Relaxed structures: R-3m PdCoO2(01-15) on Fm-3m NdTe(100)

5 cells of PdCoO2(01-15) on 5 of NdTe(100), with [5-501] along [01-3]; the film is strained by +0.6% and −1.2% in the plane and +0.5% along its normal. The learned potential PET-MAD placed the film on the substrate, for up to three pairs of terminations. DFT then relaxed up to 6 Å on each side of the interface, with the rest of the substrate held and the rest of the film rigid, and the same atoms of each slab alone.

The interface (30 Co, 20 Nd, 60 O, 30 Pd and 20 Te atoms), relaxed in r2SCAN+rVV10:
160
Lattice="4.4823 8.9645 0 -8.9645 4.4823 0 0 0 38.4" pbc="T T F"
Te -8.961 4.481 7.319
Te -4.478 4.481 7.319
Te 0.004 4.481 7.319
Te -4.478 8.964 7.319
Te 0.004 8.964 7.319
Nd -2.237 2.242 7.773
Nd -6.719 6.724 7.773
Nd -2.237 6.724 7.773
Nd 2.246 6.724 7.773
Nd -2.237 11.206 7.773
Nd -4.482 4.479 10.686
Nd 0 4.479 10.686
Nd -4.482 8.961 10.686
Nd 0 8.961 10.686
Nd -4.482 13.443 10.686
Te -2.24 2.238 10.866
Te -6.722 6.72 10.866
Te -2.24 6.72 10.866
Te 2.242 6.72 10.866
Te -2.24 11.202 10.866
Te 0 8.95 13.934
Nd -2.263 2.218 13.984
Te -4.473 4.474 13.97
Te 0.005 4.455 14.024
Nd -2.228 6.723 14.044
Nd 2.228 6.713 14.012
Te -4.48 8.959 14.024
Te -4.479 13.428 14.04
Nd -6.701 6.696 14.071
Nd -2.222 11.191 14.072
Te -2.389 2.241 17.022
Te -2.014 6.896 17.121
Te -6.616 6.61 17.195
Te 2.216 6.613 17.159
Te -2.157 11.192 17.215
Nd -0.014 4.35 17.827
Nd 4.342 8.895 17.791
Nd -4.445 8.949 17.896
Nd -4.227 4.572 18.936
Nd 0.503 9.027 18.892
O -1.777 3.89 19.7
O -0.668 1.079 19.755
O -4.271 12.005 19.761
O -3.514 9.302 19.853
O -2.725 6.51 19.978
Co -2.671 11.038 19.956
Co -0.105 2.822 20.05
O -6.285 3.805 20.142
O 0.567 4.627 20.059
Co -7.941 4.747 20.077
Co -1.116 5.578 20.102
Co -1.987 8.23 20.073
O -1.107 9.974 20.145
O -7.384 6.493 20.236
O -0.315 7.315 20.152
Pd 3.14 6.989 21.021
Pd 2.255 9.585 20.994
Pd -3.171 3.262 21.084
Pd -5.04 8.771 21.063
Pd -4.161 6.108 21.25
O -2.638 11.026 21.861
O 0.03 2.987 21.969
O -8.014 4.737 22.005
Co 0.776 4.702 22.04
O -0.84 5.638 21.967
O -1.751 8.328 21.959
Co -6.384 3.791 22.073
Co -7.331 6.491 22.102
Co -0.122 7.374 22.066
Co -1.021 10.053 22.059
O -4.763 2.812 22.223
O 1.538 6.448 22.169
O -6.578 8.225 22.206
O 0.63 9.115 22.183
O -5.721 5.535 22.277
Pd -1.464 2.451 23.137
Pd -2.377 5.122 23.118
Pd -3.271 7.85 23.138
Pd 3.909 8.714 23.131
Pd -4.171 10.519 23.055
O 0.887 4.739 23.932
O -0.003 7.414 23.947
O -0.911 10.098 23.948
O -6.292 3.816 23.966
O -7.188 6.536 23.995
Co -4.664 2.867 24.103
Co -5.577 5.565 24.123
Co 1.626 6.47 24.081
Co -6.455 8.269 24.098
Co 0.722 9.151 24.092
O -3.036 1.92 24.244
O -3.94 4.609 24.242
O -4.834 7.31 24.249
O 2.344 8.205 24.241
O -5.71 10.004 24.229
Pd 0.24 1.525 25.112
Pd -0.657 4.214 25.112
Pd -1.553 6.904 25.112
Pd -2.45 9.593 25.112
Pd -3.346 12.282 25.112
O -4.547 2.918 25.988
O -5.444 5.607 25.988
O 1.728 6.504 25.988
O -6.34 8.297 25.988
O 0.832 9.193 25.988
Co -2.921 1.965 26.123
Co -3.818 4.654 26.123
Co -4.714 7.344 26.123
Co 2.457 8.24 26.123
Co -5.611 10.033 26.123
O -1.298 1.012 26.269
O -2.195 3.701 26.269
O -3.091 6.391 26.269
O -3.987 9.08 26.269
O -4.884 11.769 26.269
Pd 1.078 3.298 27.122
Pd -6.99 5.091 27.122
Pd 0.181 5.987 27.122
Pd -0.715 8.677 27.122
Pd -1.612 11.366 27.122
O -2.813 2.002 28.006
O -3.709 4.692 28.006
O -4.606 7.381 28.006
O 2.566 8.277 28.006
O -5.502 10.07 28.006
Co -1.188 1.05 28.158
Co -2.084 3.739 28.158
Co -2.98 6.428 28.158
Co -3.877 9.118 28.158
Co -4.773 11.807 28.158
O -0.458 2.787 28.285
O -8.526 4.58 28.285
O -1.355 5.476 28.285
O -2.251 8.165 28.285
O -3.148 10.855 28.285
Pd -5.308 4.159 29.1
Pd 1.863 5.056 29.1
Pd -6.205 6.848 29.1
Pd 0.967 7.745 29.1
Pd 0.071 10.434 29.1
O -1.019 1.107 30.059
Co -0.257 2.855 30.127
O -1.916 3.796 30.059
Co -8.325 4.648 30.127
Co -1.154 5.545 30.127
O -2.812 6.486 30.059
Co -2.05 8.234 30.127
O -3.708 9.175 30.059
Co -2.947 10.923 30.127
O -4.605 11.864 30.059
O -6.771 3.671 30.335
O 0.401 4.568 30.335
O -7.668 6.361 30.335
O -0.496 7.257 30.335
O -1.392 9.946 30.335
Pd -3.626 3.229 30.995
Pd -4.522 5.918 30.995
Pd 2.65 6.815 30.995
Pd -5.418 8.607 30.995
Pd 1.753 9.504 30.995

The strained slab of R-3m PdCoO2(01-15) alone (30 Co, 60 O and 30 Pd atoms), relaxed in r2SCAN+rVV10:
120
Lattice="4.4823 8.9645 0 -8.9645 4.4823 0 0 0 25.6" pbc="T T F"
O -0.774 1.174 7.294
O -1.671 3.864 7.294
O -2.567 6.553 7.294
O -3.464 9.242 7.294
O -4.36 11.932 7.294
Co -0.114 2.888 7.492
O -6.552 3.73 7.543
O 0.619 4.627 7.543
Co -8.182 4.681 7.492
Co -1.01 5.578 7.492
O -7.449 6.42 7.543
O -0.277 7.316 7.543
Co -1.907 8.267 7.492
O -1.173 10.005 7.543
Co -2.803 10.956 7.492
Pd -3.153 3.369 8.456
Pd -4.05 6.059 8.456
Pd 3.122 6.955 8.456
Pd -4.946 8.748 8.456
Pd 2.226 9.645 8.456
O 0.066 2.948 9.312
O -8.002 4.741 9.312
O -0.83 5.638 9.313
O -1.726 8.327 9.313
O -2.623 11.016 9.312
Co -6.381 3.788 9.403
Co 0.791 4.684 9.403
Co -7.277 6.477 9.403
Co -0.105 7.373 9.403
Co -1.002 10.063 9.403
O -4.752 2.836 9.549
O -5.649 5.526 9.549
O 1.523 6.422 9.549
O -6.545 8.215 9.549
O 0.626 9.111 9.549
Pd -1.472 2.436 10.445
Pd -2.368 5.125 10.445
Pd -3.265 7.814 10.445
Pd 3.907 8.711 10.445
Pd -4.161 10.504 10.445
O -6.263 3.827 11.309
O 0.909 4.723 11.309
O -7.159 6.516 11.309
O 0.013 7.412 11.309
O -0.884 10.102 11.309
Co -4.645 2.872 11.431
Co -5.541 5.561 11.431
Co 1.63 6.458 11.431
Co -6.438 8.251 11.431
Co 0.734 9.147 11.431
O -3.016 1.921 11.574
O -3.912 4.61 11.574
O -4.809 7.299 11.574
O 2.363 8.196 11.574
O -5.705 9.989 11.574
Pd 0.263 1.52 12.448
Pd -0.633 4.209 12.448
Pd -1.53 6.898 12.448
Pd -2.426 9.588 12.448
Pd -3.322 12.277 12.448
O -4.523 2.913 13.324
O -5.42 5.602 13.324
O 1.752 6.498 13.324
O -6.316 8.291 13.324
O 0.855 9.188 13.324
Co -2.898 1.96 13.459
Co -3.794 4.649 13.459
Co -4.691 7.339 13.459
Co 2.481 8.235 13.459
Co -5.587 10.028 13.459
O -1.274 1.007 13.604
O -2.171 3.696 13.604
O -3.067 6.385 13.604
O -3.964 9.075 13.604
O -4.86 11.764 13.604
Pd 1.102 3.293 14.458
Pd -6.966 5.086 14.458
Pd 0.205 5.982 14.458
Pd -0.691 8.672 14.458
Pd -1.588 11.361 14.458
O -2.789 1.997 15.341
O -3.685 4.686 15.341
O -4.582 7.376 15.341
O 2.59 8.272 15.341
O -5.478 10.065 15.341
Co -1.164 1.044 15.494
Co -2.06 3.734 15.494
Co -2.957 6.423 15.494
Co -3.853 9.113 15.494
Co -4.75 11.802 15.494
O -0.434 2.782 15.621
O -8.502 4.574 15.621
O -1.331 5.471 15.621
O -2.227 8.16 15.621
O -3.124 10.85 15.621
Pd -5.284 4.154 16.436
Pd 1.887 5.05 16.436
Pd -6.181 6.843 16.436
Pd 0.991 7.74 16.436
Pd 0.094 10.429 16.436
O -0.995 1.102 17.395
O -1.892 3.791 17.395
O -2.788 6.48 17.395
O -3.685 9.17 17.395
O -4.581 11.859 17.395
Co -0.234 2.85 17.463
Co -8.302 4.643 17.463
Co -1.13 5.539 17.463
Co -2.027 8.229 17.463
Co -2.923 10.918 17.463
O -6.747 3.666 17.671
O 0.424 4.562 17.671
O -7.644 6.355 17.671
O -0.472 7.252 17.671
O -1.369 9.941 17.671
Pd -3.602 3.224 18.331
Pd -4.498 5.913 18.331
Pd 2.673 6.809 18.331
Pd -5.395 8.602 18.331
Pd 1.777 9.499 18.331

The interface (30 Co, 20 Nd, 60 O, 30 Pd and 20 Te atoms), relaxed in r2SCAN+rVV10:
160
Lattice="4.4823 8.9645 0 -8.9645 4.4823 0 0 0 38.4" pbc="T T F"
Te -8.961 4.481 7.378
Te -4.478 4.481 7.378
Te 0.004 4.481 7.378
Te -4.478 8.964 7.378
Te 0.004 8.964 7.378
Nd -2.237 2.242 7.831
Nd -6.719 6.724 7.831
Nd -2.237 6.724 7.831
Nd 2.246 6.724 7.831
Nd -2.237 11.206 7.831
Nd -4.482 4.479 10.744
Nd 0 4.479 10.744
Nd -4.482 8.961 10.744
Nd 0 8.961 10.744
Nd -4.482 13.443 10.744
Te -2.24 2.238 10.925
Te -6.722 6.72 10.925
Te -2.24 6.72 10.925
Te 2.242 6.72 10.925
Te -2.24 11.202 10.925
Nd -2.229 6.753 13.936
Te -4.482 4.488 13.981
Te 0.001 4.476 14.003
Nd 2.257 6.747 14.018
Te -4.475 8.981 13.987
Te -0.001 8.964 14.05
Te 0.008 0.025 14.133
Nd -2.282 2.231 14.112
Nd -6.698 6.728 14.095
Nd -2.226 11.215 14.107
Te -2.616 6.554 16.895
Te 2.509 6.487 17.07
Te -6.627 6.891 17.248
Te -2.131 11.242 17.229
Te -2.409 2.26 17.272
Nd -0.09 4.529 17.336
Nd -0.045 0.093 17.74
Nd -4.199 9.06 18.373
Nd -4.669 4.519 18.519
Nd 0.803 8.429 18.878
Pd -1.598 7.029 19.133
Pd 0.938 2.094 19.458
Pd -1.583 10.043 19.509
Pd -7.112 3.737 19.555
Pd 0.161 4.865 19.809
O -4.801 6.072 20.335
O -5.764 8.834 20.31
O -3.889 3.507 20.437
O 2.244 7.144 20.388
O 1.431 9.837 20.503
Co 3.023 8.827 20.591
O -0.666 1.592 20.747
Co -2.293 2.553 20.666
Co -3.154 5.234 20.732
Co -4.224 7.809 20.708
O -3.515 9.591 20.701
Co -5.176 10.585 20.678
O -1.565 4.274 20.825
O -4.385 12.304 20.751
O -2.547 6.959 20.925
Pd -5.43 2.972 21.643
Pd 1.764 3.837 21.622
Pd -6.34 5.607 21.569
Pd 0.793 6.659 21.674
Pd -0.1 9.285 21.697
O -2.183 2.576 22.524
O -4.905 10.643 22.54
O -3.095 5.243 22.624
O -4.007 7.967 22.625
O 3.18 8.868 22.569
Co -4.185 12.381 22.646
Co -0.557 1.621 22.653
Co -1.453 4.31 22.702
Co -3.293 9.69 22.66
O 0.188 3.362 22.8
O -7.903 5.144 22.776
O -0.748 6.062 22.832
Co -2.388 7.003 22.751
O -1.663 8.742 22.813
O -2.538 11.428 22.769
Pd -3.734 2.065 23.676
Pd -4.646 4.742 23.71
Pd 2.533 5.653 23.683
Pd -5.538 7.439 23.714
Pd 1.657 8.358 23.715
O -0.465 1.66 24.548
O -3.155 9.738 24.544
O -4.051 12.414 24.544
O -1.349 4.348 24.578
O -2.244 7.049 24.607
Co 0.27 3.392 24.692
Co -7.808 5.185 24.682
Co -0.626 6.09 24.708
Co -1.527 8.787 24.699
Co -2.427 11.47 24.676
O -6.192 4.236 24.829
O 0.994 5.132 24.828
O -7.085 6.916 24.829
O 0.096 7.83 24.832
O -0.797 10.521 24.823
Pd -2.01 1.146 25.705
Pd -2.907 3.836 25.705
Pd -3.803 6.525 25.705
Pd 3.368 7.421 25.705
Pd -4.7 9.214 25.705
O 0.376 3.436 26.574
O -7.692 5.229 26.574
O -0.52 6.126 26.574
O -1.417 8.815 26.574
O -2.313 11.504 26.574
Co -6.066 4.277 26.719
Co 1.106 5.173 26.719
Co -6.962 6.966 26.719
Co 0.209 7.862 26.719
Co -0.687 10.552 26.719
O -4.45 3.32 26.847
O -5.347 6.01 26.847
O 1.825 6.906 26.847
O -6.243 8.699 26.847
O 0.928 9.595 26.847
Pd -0.273 0.232 27.707
Pd -1.17 2.921 27.707
Pd -2.066 5.61 27.707
Pd -2.963 8.3 27.707
Pd -3.859 10.989 27.707
O -5.959 4.314 28.612
O 1.213 5.21 28.612
O -6.855 7.003 28.612
O 0.316 7.9 28.612
O -0.58 10.589 28.612
O -2.718 2.406 28.844
Co -4.334 3.362 28.756
O -3.614 5.095 28.844
Co -5.23 6.051 28.756
Co 1.941 6.947 28.756
O -4.511 7.785 28.844
Co -6.127 8.74 28.756
O 2.661 8.681 28.844
Co 1.045 9.637 28.756
O -5.407 10.474 28.844
Pd 0.508 1.987 29.696
Pd -7.56 3.78 29.696
Pd -0.388 4.676 29.696
Pd -1.285 7.366 29.696
Pd -2.181 10.055 29.696
O -4.128 3.43 30.613
O -5.025 6.12 30.613
O 2.147 7.016 30.613
O -5.921 8.809 30.613
O 1.25 9.706 30.613
Co -2.509 2.477 30.659
Co -3.405 5.166 30.659
Co -4.301 7.856 30.659
Co 2.87 8.752 30.659
Co -5.198 10.545 30.659
O -0.959 1.498 30.879
O -1.856 4.187 30.879
O -2.752 6.877 30.879
O -3.649 9.566 30.879
O -4.545 12.255 30.879

The strained slab of R-3m PdCoO2(01-15) alone (30 Co, 60 O and 30 Pd atoms), relaxed in r2SCAN+rVV10:
120
Lattice="4.4823 8.9645 0 -8.9645 4.4823 0 0 0 25.6" pbc="T T F"
Pd 0.959 2.189 7.269
Pd -7.109 3.982 7.269
Pd 0.063 4.879 7.269
Pd -0.833 7.568 7.269
Pd -1.73 10.258 7.269
O -3.959 3.539 7.96
O -4.855 6.229 7.96
O 2.316 7.125 7.96
O -5.752 8.918 7.96
O 1.42 9.815 7.96
O -0.748 1.622 8.213
Co -2.404 2.564 8.157
O -1.644 4.311 8.213
Co -3.3 5.253 8.157
O -2.541 7 8.213
Co -4.196 7.943 8.157
Co 2.975 8.839 8.157
O -3.437 9.69 8.213
Co -5.093 10.632 8.157
O -4.333 12.379 8.213
Pd -5.433 3.048 9.165
Pd 1.739 3.945 9.165
Pd -6.329 5.737 9.165
Pd 0.842 6.634 9.165
Pd -0.054 9.323 9.165
O -2.203 2.631 9.993
O -3.1 5.32 9.994
O -3.996 8.009 9.993
O 3.176 8.906 9.994
O -4.892 10.699 9.994
Co -0.583 1.677 10.115
Co -1.479 4.366 10.115
Co -2.376 7.055 10.115
Co -3.272 9.745 10.115
Co -4.169 12.434 10.115
O 0.149 3.415 10.26
O -7.919 5.208 10.26
O -0.747 6.104 10.259
O -1.643 8.793 10.26
O -2.54 11.483 10.259
Pd -3.742 2.117 11.144
Pd -4.639 4.807 11.144
Pd 2.533 5.703 11.144
Pd -5.535 7.496 11.144
Pd 1.636 8.393 11.144
O -0.469 1.714 12.005
O -1.366 4.404 12.005
O -2.262 7.093 12.005
O -3.159 9.783 12.005
O -4.055 12.472 12.005
Co 0.258 3.451 12.142
Co -7.81 5.244 12.142
Co -0.638 6.14 12.142
Co -1.535 8.83 12.142
Co -2.431 11.519 12.142
O -6.185 4.292 12.278
O 0.987 5.188 12.278
O -7.081 6.981 12.278
O 0.091 7.878 12.278
O -0.806 10.567 12.278
Pd -2.014 1.2 13.156
Pd -2.911 3.889 13.156
Pd -3.807 6.578 13.156
Pd 3.364 7.475 13.156
Pd -4.704 9.268 13.156
O 0.372 3.489 14.026
O -7.696 5.282 14.026
O -0.524 6.179 14.026
O -1.42 8.868 14.026
O -2.317 11.557 14.026
Co -6.07 4.33 14.17
Co 1.102 5.226 14.17
Co -6.966 7.019 14.17
Co 0.205 7.915 14.17
Co -0.691 10.605 14.17
O -4.455 3.373 14.298
O -5.351 6.063 14.298
O 1.821 6.959 14.298
O -6.247 8.752 14.298
O 0.924 9.649 14.298
Pd -0.277 0.285 15.158
Pd -1.174 2.974 15.158
Pd -2.07 5.663 15.158
Pd -2.967 8.353 15.158
Pd -3.863 11.042 15.158
O -5.963 4.367 16.063
O 1.209 5.263 16.063
O -6.859 7.056 16.063
O 0.312 7.953 16.063
O -0.584 10.642 16.063
Co -4.338 3.415 16.207
Co -5.234 6.104 16.207
Co 1.937 7 16.207
Co -6.131 8.793 16.207
Co 1.041 9.69 16.207
O -2.722 2.459 16.295
O -3.618 5.148 16.295
O -4.515 7.838 16.295
O 2.657 8.734 16.295
O -5.411 10.527 16.295
Pd 0.504 2.04 17.148
Pd -7.564 3.833 17.148
Pd -0.392 4.729 17.148
Pd -1.289 7.419 17.148
Pd -2.185 10.108 17.148
Co -2.513 2.53 18.11
O -4.133 3.483 18.064
Co -3.409 5.219 18.11
O -5.029 6.173 18.064
O 2.143 7.069 18.064
Co -4.305 7.909 18.11
Co 2.866 8.805 18.11
O -5.925 8.862 18.064
O 1.246 9.759 18.064
Co -5.202 10.598 18.11
O -0.963 1.551 18.331
O -1.86 4.24 18.331
O -2.756 6.93 18.331
O -3.653 9.619 18.331
O -4.549 12.308 18.331
